Relaxed point defects in TlYS2 (R-3m)

Each is one defect in a periodic cell, named by the atoms that it adds and removes. Nearby atoms may have rearranged, and its site needn't be the most stable one. Unless it was free, the lattice is the bulk crystal's, which may come from another functional.

One interstitial H atom (HS24Tl12Y12, charge +1), loosely relaxed in r2SCAN+rVV10:
49
Lattice="-7.9889 2.3062 -7.4564 -1.9972 -8.0717 -7.4564 -9.9862 1.1531 7.4564" pbc="T T T"
Y -9.977 -3.367 -11.3
S -6.052 -5.787 -9.714
S -9.991 -5.693 -9.684
S -11.957 -2.317 -9.739
S -8.001 -2.309 -9.728
H -11.326 -5.706 -9.372
Tl -9.976 -1.194 -7.558
Tl -15.947 -4.623 -7.49
Tl -7.943 -4.577 -7.328
Tl -12.055 -4.508 -7.16
S -3.961 -6.927 -5.27
S -12.019 -0.056 -5.29
S -7.957 -0.028 -5.271
S -7.977 -6.926 -5.23
S -17.972 -3.477 -5.233
S -13.982 -3.464 -5.194
S -9.983 -3.473 -5.215
S -5.982 -3.471 -5.236
Y -10.038 1.063 -3.937
Y -5.96 -5.786 -3.751
Y -5.925 1.082 -3.843
Y -13.979 -5.774 -3.7
Y -9.963 -5.775 -3.712
Y -15.99 -2.31 -3.727
Y -11.976 -2.319 -3.704
Y -7.975 -2.319 -3.734
Y -3.982 -2.315 -3.749
Y -13.962 1.141 -3.741
S -7.96 -4.63 -2.251
S -9.965 -1.122 -2.285
S -5.985 -1.147 -2.266
S -11.882 2.269 -2.298
S -11.977 -4.622 -2.224
S -13.975 -1.158 -2.244
S -1.991 -1.17 -2.242
S -15.947 2.29 -2.242
Tl -5.996 -3.475 -0.067
Tl -11.938 0.022 -0.075
Tl -4.002 0.003 -0.056
Tl -13.979 -3.46 -0.024
Tl -9.96 -3.457 -0.033
Tl -15.954 -0.021 -0.049
Tl -7.974 -0.043 0.093
S -11.962 -2.253 2.172
S -7.97 -2.305 2.222
S -13.944 1.144 2.196
S -9.974 1.175 2.236
Y -9.965 -1.146 3.716
Tl -9.961 1.14 7.418

One interstitial H atom (HS24Tl12Y12, atomic moments summing to 0.5 μB), loosely relaxed in r2SCAN+rVV10:
49
Lattice="-7.9889 2.3062 -7.4564 -1.9972 -8.0717 -7.4564 -9.9862 1.1531 7.4564" pbc="T T T"
Y -9.979 -3.416 -11.262
S -5.986 -5.764 -9.721
S -9.853 -5.683 -9.723
S -11.972 -2.293 -9.735
S -7.99 -2.295 -9.722
Tl -15.984 -4.593 -7.502
Tl -9.986 -1.155 -7.489
Tl -12.042 -4.599 -7.379
Tl -7.945 -4.581 -7.413
S -7.992 -6.903 -5.258
S -17.968 -3.45 -5.271
S -9.98 -3.462 -5.256
S -5.979 -3.445 -5.259
S -3.985 -6.927 -5.237
S -13.978 -3.454 -5.245
S -11.959 0.02 -5.229
S -7.996 0.017 -5.237
Y -5.98 -5.755 -3.766
Y -11.98 -2.299 -3.758
Y -7.978 -2.296 -3.763
Y -3.985 -2.297 -3.764
Y -5.955 1.144 -3.804
Y -13.981 1.159 -3.761
Y -13.976 -5.761 -3.742
Y -9.975 -5.755 -3.736
Y -15.982 -2.304 -3.746
Y -9.989 1.158 -3.685
S -11.983 -4.605 -2.253
S -7.969 -4.599 -2.262
S -9.981 -1.202 -2.274
S -1.997 -1.151 -2.258
S -13.98 -1.149 -2.259
S -5.978 -1.145 -2.277
S -15.973 2.313 -2.253
S -12.036 2.343 -2.278
H -9.184 1.642 -1.608
Tl -5.965 -3.442 -0.059
Tl -11.911 0.049 -0.097
Tl -9.976 -3.465 -0.035
Tl -13.966 -3.45 -0.046
Tl -15.966 0.016 -0.034
Tl -3.997 0.007 -0.035
Tl -0.011 -0.002 -0.014
Tl -8.011 -0.045 0.068
S -11.961 -2.273 2.186
S -7.989 -2.302 2.207
S -13.948 1.16 2.185
S -9.97 1.169 2.227
Y -9.979 -1.144 3.714
